Relaxed structures: amorphous SiO2/HfO2 with an oxide layer of 75% Dy and 25% Bi

Each slab has the added oxide between SiO2 below and HfO2 above. Learned potentials melted, quenched and relaxed it. DFT then relaxed only its middle, for up to 12 steps.

A slab (Bi2Dy6Hf24O108Si24), relaxed in r2SCAN:
164
Lattice="10.5 0 0 0 10.5 0 0 0 29" pbc="T T F"
O 4.412 6.795 5.075
O 7.144 5.593 5.177
O 6.762 8.245 5.215
O 9.366 8.758 5.224
O 7.743 0.365 5.409
O 1.712 7.989 5.406
O 1.966 5.513 5.611
Si 6.051 6.814 5.59
O 9.973 4.476 5.658
Si 2.872 6.86 5.796
Si 7.913 9.271 5.804
O 7.751 3.126 5.954
Si 8.308 4.665 5.98
Si 0.274 8.526 6.043
O 5.55 1.588 6.085
Si 7.18 1.645 6.284
Si 0.908 4.649 6.517
O 0.64 10.018 6.535
O 3.124 0.401 6.636
O 1.903 3.441 7.04
Si 4.538 0.977 7.203
O 5.881 6.712 7.202
O 10.245 7.582 7.243
O 8.402 5.485 7.378
O 3.268 7.054 7.374
Si 1.796 0.036 7.506
O 7.734 9.245 7.453
O 4.245 4.676 7.578
O 7.498 1.3 7.862
O 0.429 5.288 7.95
Si 4.544 6.226 7.96
Si 9.655 6.299 8.028
Si 3.195 3.532 8.052
O 5.365 10.351 8.053
O 4.045 2.17 8.161
O 1.057 1.199 8.4
Si 6.973 10.341 8.411
O 2.264 9.379 8.551
O 2.748 3.914 9.542
O 4.615 6.436 9.567
O 9.512 6.67 9.559
Si 0.794 1.103 10.038
O 7.085 6.778 10.016
O 7.031 10.288 9.994
Si 2.447 9.224 10.14
O 9.942 0.359 10.505
O 0.744 2.615 10.632
O 1.72 7.858 10.614
O 3.988 9.146 10.576
O 1.945 0.171 10.729
Si 8.515 7.121 10.737
Si 5.696 6.547 10.78
Si 1.829 3.817 10.86
O 6.464 2.255 11.053
O 1.087 5.249 11.075
O 8.755 8.653 11.109
Si 6.784 0.716 11.323
Bi 7.785 3.979 11.259
O 5.82 5.097 11.598
Si 1.803 6.601 11.664
Si 9.332 10.015 11.797
O 5.633 7.738 11.888
Si 4.708 9.067 12.016
O 2.753 3.469 12.14
O 3.317 6.224 12.13
O 8.63 6.239 12.072
O 8.081 0.472 12.239
O 5.548 10.498 12.161
Hf 4.295 4.465 12.917
O 1.114 7.079 13.037
O 8.093 3.342 13.135
O 10.134 9.601 13.101
O 3.825 9.088 13.339
Dy 9.63 7.433 13.849
O 4.781 3.011 14.125
Dy 4.456 0.848 14.181
O 9.217 5.368 14.544
Dy 2.873 7.282 14.471
Si 8.277 4.009 14.614
O 4.171 5.512 14.6
Bi 0.659 1.731 14.656
O 2.534 0.804 14.901
O 6.861 4.348 15.254
O 9.299 3.101 15.489
O 1.168 6.448 15.706
O 8.942 7.947 15.848
O 7.526 10.417 15.93
O 1.358 3.327 16.014
O 4.834 0.03 16.064
O 0.324 0.25 16.068
Hf 5.04 4.325 16.107
Hf 10.481 4.854 16.124
O 3.147 8.163 16.403
Hf 9.227 9.733 16.688
Dy 2.539 10.244 16.937
Si 6.217 10.36 16.873
O 4.195 2.79 17.038
O 3.52 5.303 17.3
O 9.099 5.178 17.526
O 6.171 8.897 17.649
O 6.048 5.272 17.658
Hf 2.177 6.952 17.717
O 6.358 1.211 17.825
O 0.937 8.626 17.756
Hf 2.446 3.558 17.899
O 1.055 5.111 17.935
Dy 7.735 6.899 17.891
O 1.974 1.588 18.209
O 9.248 0.857 18.322
O 8.748 8.859 18.407
O 3.868 10.143 18.834
O 3.819 7.176 19.061
Dy 4.574 1.72 19.28
Hf 7.65 1.661 19.329
Hf 4.872 5.42 19.254
Hf 0.293 1.591 19.363
Hf 10.072 4.95 19.395
Hf 5.139 8.756 19.397
O 9.153 3.09 19.511
O 3.735 3.755 19.48
Hf 10.366 8.397 19.472
O 9.104 6.692 19.621
O 6.382 3.118 19.845
O 1.142 3.435 19.827
O 1.175 6.842 19.784
O 6.291 6.918 19.808
O 0.838 10.259 19.945
O 6.464 10.463 19.975
O 5.133 1.603 21.53
O 10.387 1.602 21.506
O 5.133 5.102 21.528
O 10.386 5.101 21.505
O 5.132 8.602 21.529
O 10.386 8.601 21.506
O 2.415 1.595 21.715
O 7.66 1.605 21.713
O 2.414 5.097 21.712
O 7.66 5.102 21.714
O 2.415 8.598 21.715
O 7.658 8.603 21.716
Hf 1.301 3.346 21.991
Hf 6.545 3.352 22.011
Hf 1.3 6.848 21.991
Hf 6.545 6.851 22.011
Hf 1.301 10.347 21.993
Hf 6.545 10.353 22.011
Hf 3.88 1.596 23.113
Hf 9.137 1.601 23.093
Hf 3.879 5.096 23.11
Hf 9.137 5.1 23.093
Hf 3.881 8.596 23.112
Hf 9.136 8.601 23.093
O 2.733 3.347 23.528
O 10.431 3.348 23.461
O 5.176 3.35 23.487
O 7.991 3.353 23.529
O 2.732 6.846 23.529
O 5.176 6.848 23.486
O 7.991 6.851 23.527
O 10.43 6.852 23.46
O 2.732 10.346 23.533
O 5.176 10.35 23.485
O 7.989 10.354 23.528
O 10.428 10.351 23.461

A slab (Bi2Dy6Hf24O108Si24), relaxed in r2SCAN:
164
Lattice="10.5 0 0 0 10.5 0 0 0 29" pbc="T T F"
O 4.008 6.889 5.132
O 0.987 2.714 5.27
O 1.86 5.415 5.258
O 1.375 8.033 5.316
O 0.278 0.039 5.463
O 5.607 4.732 5.503
O 6.736 7.254 5.517
Si 2.464 6.873 5.729
O 9.162 8.438 5.67
Si 5.41 6.345 5.826
O 5.872 1.86 5.853
Si 0.933 4.253 5.892
O 9.908 4.815 5.997
Si 0.179 8.973 5.969
Si 1.073 1.298 6.122
O 6.916 9.828 6.116
O 2.594 0.757 6.343
Si 6.163 3.413 6.32
O 7.766 3.491 6.338
Si 7.649 8.38 6.308
Si 6.219 0.589 6.85
Si 8.824 4.387 7.138
O 2.664 7.051 7.349
O 1.383 4.031 7.421
O 5.21 6.527 7.425
O 4.829 0.07 7.546
O 0.377 8.959 7.568
O 0.527 1.597 7.652
Si 3.307 0.58 7.798
O 5.564 3.476 7.82
O 8.032 5.595 7.818
O 7.77 8.082 7.918
O 7.292 1.156 7.962
Si 3.836 6.4 8.276
O 3.392 2.081 8.421
Si 0.557 3.048 8.4
O 9.531 3.603 8.378
O 3.46 4.846 8.399
Si 4.21 3.451 8.684
O 2.446 10.055 8.76
Si 7.9 6.785 8.857
Si 0.719 9.711 8.926
O 9.716 10.466 9.162
Si 8.158 0.64 9.296
O 4.099 7.283 9.598
O 9.255 6.901 9.718
O 6.628 6.494 9.783
O 1.06 3.13 9.941
O 7.024 10.148 9.996
O 8.418 1.891 10.238
O 4.723 3.4 10.25
O 0.777 8.624 10.163
Si 5.35 6.989 10.612
Si 9.983 7.849 10.775
O 8.972 8.969 11.296
Si 6.144 9.819 11.323
Si 1.334 3.392 11.539
O 5.884 8.205 11.504
O 4.672 10.397 11.459
Si 5.65 3.571 11.607
O 7.011 4.389 11.619
O 4.67 5.908 11.578
O 2.206 4.761 11.757
Dy 8.344 2.728 12.078
O 10.366 7.022 12.105
O 2.13 2.14 12.185
O 6.126 2.121 12.206
O 0.016 3.282 12.51
Si 3.581 5.186 12.552
Si 8.721 9.814 12.621
O 7.145 10.131 12.625
O 9.595 0.644 12.762
Dy 4.082 1.401 12.811
O 4.444 3.812 12.799
Bi 2.501 8.386 13.017
O 2.047 10.435 13.601
Si 10.057 7.29 13.704
Hf 0.751 1.533 13.798
O 3.315 6.172 13.768
O 9.117 8.786 13.876
O 0.998 7.649 14.283
O 9.012 6.317 14.379
O 4.455 0.799 14.814
O 3.621 8.64 14.779
Dy 7.234 7.435 15.012
O 9.825 1.551 15.27
O 1.967 1.774 15.355
O 5.639 6.151 15.514
O 6.882 9.556 15.555
Hf 3.721 6.87 15.823
Hf 2.848 10.388 15.799
Bi 6.172 1.094 16
O 0.962 9.676 16.029
Dy 9.282 10.121 15.968
O 2.318 5.64 16.321
O 7.803 7.548 17.161
Dy 0.799 2.112 17.281
O 2.831 8.18 17.293
O 4.939 10.489 17.339
O 7.671 0.229 17.549
O 10.113 4.016 17.513
O 4.964 3.892 17.563
O 5.12 7.427 17.634
Dy 6.276 5.547 17.717
O 2.418 0.509 17.777
O 0.133 7.336 17.766
O 10.188 0.217 17.866
Hf 1.133 5.398 17.88
Hf 6.533 9.029 17.898
Hf 1.16 9.139 18.124
O 2.098 3.541 18.295
O 7.984 5.551 19.048
O 7.823 2.32 19.134
O 2.639 5.873 19.146
Hf 3.888 0.267 19.194
Hf 3.851 3.966 19.155
Hf 9.125 7.315 19.166
Hf 3.786 7.48 19.221
Hf 8.807 0.578 19.293
Hf 9.085 3.836 19.272
O 7.877 9.006 19.375
O 2.602 9.147 19.612
O 5.207 9.197 19.607
O 4.607 2.076 19.663
O 10.335 2.103 19.655
O 10.427 5.598 19.711
O 5.113 5.69 19.671
O 10.394 9 19.735
O 3.939 0.367 21.349
O 9.19 0.371 21.337
O 3.939 3.866 21.349
O 9.193 3.873 21.334
O 3.936 7.374 21.349
O 9.189 7.381 21.335
O 1.221 0.372 21.54
O 6.467 0.369 21.543
O 1.222 3.869 21.537
O 6.467 3.872 21.535
O 1.219 7.373 21.542
O 6.465 7.372 21.536
Hf 0.107 2.119 21.82
Hf 5.354 2.119 21.829
Hf 0.108 5.621 21.818
Hf 5.353 5.621 21.829
Hf 0.105 9.123 21.822
Hf 5.351 9.12 21.832
Hf 2.691 0.368 22.935
Hf 7.945 0.369 22.925
Hf 2.69 3.866 22.933
Hf 7.944 3.872 22.919
Hf 2.689 7.37 22.935
Hf 7.942 7.372 22.921
O 3.987 2.116 23.305
O 9.238 2.122 23.291
O 3.988 5.619 23.305
O 6.799 5.622 23.349
O 9.24 5.624 23.288
O 3.987 9.119 23.31
O 9.238 9.123 23.298
O 1.543 2.121 23.356
O 6.798 2.124 23.35
O 1.546 5.618 23.351
O 1.543 9.121 23.356
O 6.797 9.118 23.354

A slab (Bi2Dy6Hf24O108Si24), relaxed in r2SCAN:
164
Lattice="10.5 0 0 0 10.5 0 0 0 29" pbc="T T F"
O 7.545 0.778 5.042
O 10.329 0.141 5.158
O 1.851 8.677 5.27
O 4.796 1.503 5.386
O 2.276 0.732 5.536
O 2.401 5.958 5.488
O 6.737 3.185 5.554
Si 8.825 0.057 5.77
Si 6.364 1.635 5.799
O 4.416 7.71 5.771
O 8.548 8.969 5.765
Si 2.773 7.508 5.923
Si 1.202 10.078 5.863
O 2.776 3.269 6.046
O 6.147 5.694 5.966
Si 3.366 1.736 6.153
O 0.393 4.509 6.502
Si 2.027 4.667 6.456
Si 6.69 4.343 6.666
O 9.346 6.672 6.706
Si 5.548 6.995 6.727
Si 8.456 7.984 7.031
O 8.212 4.478 7.209
O 6.854 7.806 7.239
O 8.913 0.657 7.302
Si 9.656 5.201 7.317
O 6.475 1.238 7.381
O 2.497 7.604 7.523
O 0.888 9.844 7.454
O 3.584 1.217 7.668
O 5.593 3.934 7.809
O 2.55 5.073 7.944
O 4.798 6.534 8.088
O 9.142 8.653 8.336
Si 7.773 1.135 8.365
Si 3.217 6.475 8.434
Si 0.05 9.358 8.756
O 10.115 5.268 8.865
O 7.627 2.591 9.143
Si 4.086 1.155 9.217
Si 6.188 3.454 9.264
O 7.385 10.435 9.419
O 10.139 0.152 9.687
O 5.062 2.373 9.74
O 1.006 8.479 9.693
O 4.792 10.202 9.69
O 2.646 1.297 9.943
O 6.34 7.868 9.939
O 2.938 6.731 9.985
O 6.349 4.873 10.077
Si 6.268 9.511 10.168
Si 9.75 5.552 10.432
O 8.386 6.413 10.539
Si 6.76 6.412 10.668
Si 1.644 7.407 10.696
O 0.494 6.365 11.083
Si 10.095 0.278 11.309
O 9.589 4.207 11.289
Si 2.267 1.548 11.502
O 1.392 2.897 11.688
O 9.514 1.717 11.805
O 6.251 9.669 11.784
O 1.167 0.335 11.883
O 2.262 8.094 12.04
O 9.503 9.553 12.145
Si 10.345 3.102 12.206
O 6.171 6.479 12.16
O 3.614 1.315 12.306
Dy 4.14 9.777 12.584
O 2.702 5.674 13.219
Si 2.297 7.184 13.504
Dy 4.861 5.793 13.704
O 10.283 3.39 13.773
Bi 7.289 8.84 13.835
Dy 0.278 9.685 13.947
O 3.741 7.751 14.094
O 2.574 10.138 14.104
O 1.006 7.676 14.309
O 5.548 9.849 14.349
O 8.597 10.315 14.731
Bi 7.928 1.96 14.849
O 5.575 4.145 14.761
O 2.915 2.408 15.042
Si 2.402 0.866 15.137
O 0.778 0.973 15.272
O 6.175 7.302 15.638
Dy 0.859 3.351 15.729
Dy 4.351 8.862 15.906
Hf 4.501 3.353 16.117
O 6.321 1.777 16.276
O 9.243 2.451 16.339
O 2.943 4.735 16.286
O 3.184 0.258 16.389
Hf 6.441 6.424 17.476
O 4.279 7.225 17.508
O 8.274 7.524 17.619
O 1.33 2.169 17.677
O 5.168 4.625 17.659
O 0.716 4.718 17.707
Dy 9.925 0.836 17.751
O 8.018 5 17.837
O 1.007 7.234 17.763
O 7.922 10.311 17.817
O 4.396 2.114 17.907
Hf 2.625 6.012 17.884
O 4.723 9.878 17.957
O 1.184 10.018 17.967
Hf 6.202 0.791 18.084
Hf 9.747 6.209 18.232
Hf 2.776 0.825 18.355
O 9.687 2.438 19.249
O 6.298 7.545 19.177
O 6.535 2.346 19.284
Hf 1.008 3.407 19.324
Hf 8.091 8.865 19.313
Hf 4.67 3.565 19.393
Hf 8.049 3.697 19.42
Hf 4.526 8.521 19.442
Hf 1.053 8.652 19.4
O 2.881 4.819 19.52
O 2.788 7.49 19.558
O 9.781 7.57 19.682
O 2.732 2.31 19.781
O 9.775 10.072 19.791
O 9.808 4.914 19.869
O 2.887 10.009 19.896
O 6.35 10.059 19.886
O 6.295 4.789 19.951
O 1.069 3.686 21.513
O 4.571 3.686 21.51
O 8.073 3.688 21.508
O 1.062 8.938 21.505
O 4.571 8.936 21.505
O 8.082 8.938 21.505
O 1.07 0.965 21.7
O 4.571 0.961 21.701
O 8.073 0.965 21.697
O 1.068 6.212 21.701
O 4.569 6.211 21.702
O 8.07 6.214 21.697
Hf 2.817 5.097 21.995
Hf 6.32 5.098 21.992
Hf 9.818 5.095 21.993
Hf 6.323 10.349 21.987
Hf 9.821 10.346 21.99
Hf 2.818 10.351 21.988
Hf 1.069 2.431 23.095
Hf 4.571 2.433 23.092
Hf 8.073 2.431 23.09
Hf 1.067 7.685 23.089
Hf 4.57 7.684 23.089
Hf 8.072 7.684 23.088
O 2.82 1.285 23.516
O 6.322 1.284 23.515
O 9.82 1.28 23.518
O 2.82 3.726 23.468
O 6.322 3.726 23.463
O 9.816 3.724 23.466
O 2.818 6.537 23.517
O 6.32 6.536 23.515
O 9.817 6.532 23.517
O 2.816 8.977 23.456
O 6.323 8.976 23.457
O 9.821 8.975 23.468

A slab (Bi2Dy6Hf24O108Si24), relaxed in r2SCAN:
164
Lattice="10.5 0 0 0 10.5 0 0 0 29" pbc="T T F"
O 3.939 5.173 5.281
O 6.318 6.711 5.258
O 8.316 8.392 5.436
O 1.421 1.264 5.512
O 9.181 1.003 5.578
O 1.202 4.577 5.576
O 3.978 0.631 5.713
O 5.67 9.144 5.745
O 0.269 9.429 5.713
O 8.992 4.563 5.774
O 10.44 6.802 5.784
O 6.534 1.057 5.937
Si 5.37 5.598 5.949
Si 6.825 8.054 6.019
Si 0.126 0.5 6.095
O 6.305 4.277 6.106
Si 9.786 8.22 6.143
Si 2.709 4.539 6.168
Si 10.389 5.257 6.257
Si 5.329 0.082 6.387
Si 2.78 1.459 6.381
O 3.137 3.019 6.466
Si 7.97 1.132 6.659
Si 7.769 4.099 6.764
O 8.038 2.604 7.294
O 4.993 6.322 7.35
O 2.613 5.385 7.553
O 7.034 8.044 7.648
O 0.086 0.824 7.708
O 9.595 8.329 7.758
O 8.042 10.459 7.771
O 2.591 0.856 7.882
O 10.423 5.112 7.891
O 5.168 0.045 8.01
O 7.86 4.992 8.114
Si 8.206 8.943 8.337
Si 3.793 6.082 8.393
Si 1.27 0.757 8.809
O 3.126 7.517 8.77
Si 9.235 4.966 8.983
O 1.256 9.686 9.33
O 4.234 5.161 9.641
Si 4.951 10.362 9.598
Si 2.404 8.576 9.766
O 9.31 3.598 9.889
O 8.38 8.998 9.9
O 1.071 1.781 10.032
O 9.701 6.102 10.066
O 3.656 9.538 10.143
O 6.162 9.568 10.238
O 4.872 1.32 10.293
O 1.648 7.768 10.921
Dy 9.957 8.09 11.045
O 7.331 4.599 11.229
Si 4.214 4.943 11.257
Si 8.591 3.573 11.364
O 7.54 7.351 11.403
Si 7.087 8.97 11.434
O 8.171 2.021 11.641
Si 1.263 1.739 11.667
Si 4.245 1.782 11.702
O 4.38 3.389 11.669
O 2.749 1.094 11.831
Dy 0.809 5.392 11.794
O 5.365 5.967 11.853
O 2.937 5.541 11.952
Si 6.99 5.96 12.047
O 8.331 9.877 12.153
O 0.005 0.876 12.307
O 1.449 3.174 12.37
O 9.514 4.152 12.534
Si 8.842 0.88 12.589
O 10.089 6.898 12.735
O 5.98 8.883 12.666
Bi 4.112 7.914 12.76
O 4.957 1.197 13.046
O 7.351 5.892 13.604
O 8.472 1.19 14.136
O 1.217 5.34 14.192
O 3.606 9.512 14.199
Si 4.075 0.568 14.311
Dy 9.511 5.579 14.361
Hf 1.919 3.488 14.458
O 4.818 7.037 14.58
O 2.947 1.659 14.681
O 5.804 3.848 14.844
O 0.188 2.978 15.151
O 5.265 0.291 15.438
Hf 6.205 5.651 15.386
Dy 6.607 2.052 15.522
O 10.145 7.36 15.743
Bi 10.089 1.118 15.806
Hf 5.17 8.699 15.85
O 2.895 4.383 15.967
O 8.055 5.367 16.116
O 6.929 7.685 16.065
Dy 1.714 6.532 16.44
O 3.537 8.044 16.721
O 8.374 1.844 16.837
Hf 8.702 7.064 17.058
O 5.343 2.407 17.357
O 5.373 5.315 17.414
O 10.237 5.66 17.58
Hf 3.811 3.907 17.656
O 0.211 1.834 17.804
O 5.675 9.154 17.837
O 8.908 8.939 18.214
O 1.514 7.771 18.329
O 2.394 5.217 18.409
O 2.972 2.373 18.616
Hf 8.826 2.075 18.824
Dy 3.605 8.736 18.816
O 7.443 6.978 18.903
O 1.918 10.202 19.134
O 7.372 0.633 19.166
Hf 5.691 1.903 19.239
O 7.374 3.405 19.166
Hf 7.002 9.069 19.218
Hf 0.628 5.397 19.253
Hf 6.148 5.499 19.273
Hf 0.22 8.94 19.25
Hf 1.393 1.577 19.355
O 10.281 3.543 19.741
O 4.85 3.807 19.73
O 4.791 0.145 19.806
O 9.997 0.399 19.825
O 4.864 7.085 19.78
O 10.107 7.107 19.887
O 0.862 1.915 21.413
O 6.113 1.916 21.415
O 0.863 5.425 21.41
O 6.113 5.421 21.414
O 0.865 8.922 21.412
O 6.114 8.922 21.414
O 3.586 1.925 21.608
O 8.835 1.926 21.608
O 3.586 5.425 21.609
O 8.834 5.425 21.607
O 3.586 8.924 21.607
O 8.837 8.923 21.608
Hf 4.701 0.174 21.897
Hf 9.951 0.175 21.895
Hf 4.7 3.675 21.901
Hf 9.949 3.676 21.897
Hf 4.701 7.176 21.898
Hf 9.951 7.175 21.895
Hf 2.115 1.922 22.997
Hf 7.365 1.922 22.999
Hf 2.114 5.424 22.997
Hf 7.366 5.424 22.999
Hf 2.115 8.923 22.997
Hf 7.367 8.923 22.998
O 0.822 0.174 23.369
O 3.263 0.174 23.421
O 6.073 0.175 23.37
O 8.514 0.173 23.421
O 0.822 3.676 23.366
O 3.263 3.674 23.425
O 6.072 3.674 23.372
O 8.513 3.675 23.424
O 0.822 7.176 23.369
O 3.263 7.174 23.422
O 6.072 7.178 23.37
O 8.514 7.172 23.423

A slab (Bi2Dy6Hf24O108Si24), relaxed in r2SCAN:
164
Lattice="10.5 0 0 0 10.5 0 0 0 29" pbc="T T F"
O 1.486 5.811 5.002
O 1.448 0.438 5.295
O 2.027 2.975 5.258
O 0.643 8.482 5.358
O 9.312 0.175 5.676
O 3.98 1.221 5.673
Si 1.259 4.335 5.715
O 6.756 0.891 5.839
O 10.128 4.132 5.755
Si 1.515 7.2 5.911
O 5.111 9.277 5.919
Si 0.287 9.986 5.918
Si 2.407 1.551 5.991
O 3.102 7.544 6.125
Si 5.26 0.381 6.244
Si 8.188 0.898 6.651
Si 4.492 8.036 6.803
O 7.865 5.227 6.931
O 8.543 2.497 6.977
Si 9.067 4.085 7.01
O 5.612 6.841 6.998
O 1.867 4.511 7.218
O 0.76 6.857 7.317
O 0.387 9.993 7.541
O 2.063 1.444 7.622
O 5.217 0.581 7.844
Si 6.961 6.324 7.797
O 8.077 10.421 7.996
Si 0.943 5.465 8.138
O 7.754 7.709 8.23
O 10.018 4.666 8.261
O 4.125 8.691 8.259
Si 0.948 0.635 8.542
Si 7.74 9.144 8.923
Si 4.861 9.972 8.953
O 10.314 1.706 9.069
O 6.483 5.424 9.072
O 8.134 3.355 9.305
O 5.666 2.828 9.62
O 1.575 5.803 9.584
O 6.256 9.367 9.591
Si 6.766 4.039 9.902
O 1.508 10.488 9.92
Si 9.162 2.344 10.074
O 8.83 9.066 10.109
O 4.356 0.317 10.251
O 8.213 1.053 10.568
Si 4.861 1.924 10.691
O 3.43 2.652 10.769
Si 2.023 5.745 11.13
O 3.627 6.034 11.306
Si 8.708 10.179 11.274
Si 1.22 0.142 11.515
O 9.53 2.941 11.482
O 6.843 4.275 11.475
O 1.652 4.297 11.731
O 5.69 1.541 12.029
Si 2.467 2.928 12.034
O 1.33 6.953 12.008
O 10.181 10.318 11.95
O 1.529 1.59 12.137
O 5.687 7.585 12.245
O 2.132 9.518 12.254
Dy 5.457 9.764 12.349
O 7.605 9.814 12.367
Si 4.484 6.6 12.57
Dy 7.716 2.847 12.767
Si 1.924 8.081 13.015
O 3.379 3.031 13.329
O 3.47 7.724 13.412
O 4.668 5.576 13.791
O 9.464 3.164 14.174
O 1.076 8.25 14.349
O 5.552 9.796 14.581
O 6.356 3.276 14.742
Bi 7.918 9.078 14.679
O 8.062 0.718 14.806
O 1.492 4.308 14.807
Bi 10.159 1.313 14.868
Hf 3.419 4.229 14.909
O 8.32 5.096 15.398
Dy 4.851 7.446 15.501
Si 6.868 4.434 15.745
Hf 10.27 4.43 15.708
Dy 5.693 1.276 15.804
Si 0.476 8.097 15.884
O 9.818 9.29 15.854
O 3.269 6.074 16.004
O 10.389 6.586 16.038
O 3.821 2.644 16.095
O 6.099 5.829 16.084
O 10 2.559 16.543
O 7.188 8.493 16.675
O 1.658 8.468 16.968
O 6.989 3.743 17.242
Dy 8.212 6.382 17.338
O 7.084 0.908 17.522
O 4.471 0.602 17.683
O 1.724 4.316 17.682
O 4.244 7.925 17.727
O 1.903 0.882 17.846
O 9.481 4.52 17.851
O 4.231 4.37 18.026
Hf 3.081 5.959 17.99
O 9.425 7.997 18.043
O 9.562 0.733 18.068
Hf 8.478 2.513 18.094
Hf 3.028 2.651 18.093
Hf 2.952 9.665 18.144
Hf 8.303 9.667 18.1
O 6.768 6.421 18.976
O 1.515 6.327 19.221
Hf 5.702 0.864 19.348
Hf 0.368 4.469 19.349
Hf 0.512 0.894 19.446
Dy 5.871 4.386 19.366
Hf 5.483 7.848 19.443
O 6.754 9.518 19.381
O 6.959 2.447 19.546
Hf 0.214 7.853 19.515
O 1.527 9.514 19.544
O 1.555 2.687 19.596
O 4.283 2.397 19.739
O 9.582 2.689 19.808
O 4.204 9.622 19.843
O 4.228 6.247 19.851
O 9.475 9.627 19.942
O 9.598 6.115 19.956
O 0.167 0.878 21.527
O 5.42 0.869 21.539
O 0.168 4.376 21.531
O 5.424 4.372 21.537
O 0.171 7.873 21.532
O 5.424 7.864 21.542
O 2.893 0.864 21.723
O 8.139 0.879 21.731
O 2.893 4.364 21.725
O 8.141 4.381 21.736
O 2.897 7.863 21.73
O 8.142 7.876 21.734
Hf 4.009 2.616 22.017
Hf 9.255 2.628 22.016
Hf 4.011 6.112 22.02
Hf 9.257 6.128 22.02
Hf 4.01 9.615 22.022
Hf 9.254 9.628 22.014
Hf 1.42 0.867 23.111
Hf 6.671 0.874 23.125
Hf 1.421 4.364 23.115
Hf 6.67 4.374 23.127
Hf 1.422 7.865 23.116
Hf 6.672 7.871 23.129
O 0.127 2.624 23.487
O 2.569 2.613 23.538
O 5.377 2.623 23.494
O 7.82 2.625 23.547
O 0.125 6.122 23.493
O 2.566 6.111 23.539
O 5.374 6.116 23.502
O 0.124 9.628 23.485
O 2.565 9.614 23.539
O 5.373 9.621 23.5
O 7.816 9.625 23.544
O 7.819 6.128 23.553

A slab (Bi2Dy6Hf24O108Si24), relaxed in r2SCAN:
164
Lattice="10.5 0 0 0 10.5 0 0 0 29" pbc="T T F"
O 3.78 10.468 5.018
O 1.109 0.936 5.097
O 9.047 0.356 5.308
O 6.567 9.819 5.277
O 8.426 7.992 5.435
Si 2.573 0.771 5.778
Si 8.095 9.594 5.809
Si 10.237 1.318 5.932
O 10.096 2.97 5.942
O 6.473 6.124 5.934
Si 5.128 10.182 5.942
O 3.135 2.263 6.116
O 8.878 5.301 6.181
Si 7.968 6.648 6.291
O 5.051 3.951 6.462
O 5.435 1.147 6.624
O 4.681 8.892 6.828
Si 4.541 2.48 6.912
Si 9.962 4.317 6.904
Si 5.628 5.337 7.085
O 0.673 5.413 7.184
O 2.347 10.496 7.213
O 8.275 9.634 7.422
O 10.433 0.871 7.487
O 2.32 7.533 7.603
O 4.578 6.407 7.692
Si 3.906 7.888 7.841
O 7.896 7.128 7.86
Si 0.96 6.769 8.078
O 10.276 7.886 8.066
Si 1.273 0.52 8.318
O 6.603 4.826 8.283
O 9.624 3.639 8.351
Si 8.754 8.41 8.374
O 4.354 2.448 8.519
O 1.944 1.753 9.126
O 2.356 4.276 9.254
O 4.131 8.261 9.415
Si 3.074 2.841 9.465
O 1.019 6.34 9.643
O 0.697 10.13 9.55
Si 9.508 3.245 9.884
Si 6.915 4.838 9.888
O 8.511 8.75 9.889
O 9.564 1.663 10.156
O 8.149 3.925 10.344
Si 1.387 4.977 10.407
O 7.089 6.308 10.579
O 0.208 3.91 10.696
O 5.762 4.044 10.676
O 3.98 5.882 10.668
Si 0.002 0.492 10.758
Si 3.964 7.531 10.879
O 3.485 3.095 11.059
Si 4.398 4.467 11.359
Si 9.035 8.616 11.42
O 1.178 1.002 11.733
O 2.735 8.065 11.702
O 9.59 10.1 11.734
O 10.07 7.484 11.767
O 5.267 7.726 11.855
O 1.776 5.24 11.974
Si 6.753 7.11 11.961
O 7.686 8.389 12.279
O 4.428 4.529 12.982
Dy 1.26 7.259 12.988
Si 1.149 0.836 13.339
O 6.883 6.173 13.286
Dy 2.327 3.777 13.603
O 2.669 1.419 13.695
O 0.247 2.1 13.88
O 1.012 9.871 13.998
O 2.691 5.783 14.508
Bi 4.875 6.05 14.501
O 10.399 6.473 14.658
O 4.47 10.263 14.836
Si 3.59 1.076 15.006
Dy 8.328 6.103 15.043
O 4.416 2.462 15.129
O 6.102 4.673 15.564
O 1.42 3.742 15.653
Hf 10.255 2.749 15.772
O 6.954 1.013 15.994
Bi 6.149 9.556 15.988
O 8.858 4.18 16.055
Dy 1.254 5.876 16.205
O 8.252 7.889 16.182
Dy 0.971 9.72 16.228
O 2.599 0.899 16.3
O 10.006 0.876 16.293
Hf 6.031 2.784 16.252
O 2.188 7.833 16.517
O 4.842 6.726 17.834
O 4.884 2.329 17.854
O 7.366 2.818 17.924
O 10.062 6.134 17.93
O 4.658 9.733 17.898
Dy 8.587 0.859 18.013
O 10.091 2.903 17.967
O 7.459 6.105 18.029
O 10.009 9.389 18.006
O 7.282 9.575 17.985
Hf 3.278 7.935 18.23
Hf 8.492 7.888 18.183
O 2.137 9.777 18.202
Hf 8.544 4.448 18.316
O 2.382 5.736 18.31
Hf 3.25 1.002 18.355
O 2.437 2.993 18.458
Si 2.852 4.408 19.142
Hf 5.895 6.26 19.463
Hf 5.971 2.595 19.597
Hf 0.659 9.653 19.644
Hf 5.902 9.658 19.603
Hf 0.61 2.634 19.679
Hf 0.588 6.226 19.68
O 1.763 7.855 19.695
O 6.991 0.915 19.757
O 1.757 0.986 19.805
O 6.902 4.415 19.77
O 7.024 7.917 19.769
O 4.305 4.465 19.863
O 4.446 0.932 20.037
O 9.77 0.94 19.973
O 9.652 4.455 20.037
O 9.728 7.85 20.048
O 4.451 8.011 20.058
O 1.669 4.446 20.266
O 0.302 2.685 21.712
O 5.555 2.685 21.718
O 0.305 6.181 21.711
O 5.554 6.186 21.719
O 0.304 9.682 21.712
O 5.557 9.682 21.717
O 3.029 2.688 21.914
O 8.275 2.686 21.906
O 3.027 6.188 21.913
O 8.277 6.188 21.905
O 3.027 9.689 21.914
O 8.279 9.686 21.906
Hf 4.143 0.938 22.206
Hf 9.392 0.938 22.194
Hf 4.143 4.439 22.203
Hf 9.392 4.437 22.192
Hf 4.141 7.939 22.205
Hf 9.393 7.937 22.193
Hf 1.556 2.686 23.299
Hf 6.809 2.684 23.3
Hf 1.555 6.184 23.299
Hf 6.81 6.187 23.3
Hf 1.554 9.686 23.3
Hf 6.811 9.683 23.3
O 0.263 0.936 23.667
O 2.703 0.937 23.729
O 5.517 0.936 23.675
O 7.958 0.935 23.722
O 0.262 4.437 23.667
O 2.704 4.437 23.727
O 5.515 4.439 23.675
O 7.956 4.437 23.719
O 0.262 7.937 23.667
O 2.701 7.937 23.728
O 5.515 7.941 23.674
O 7.958 7.935 23.723
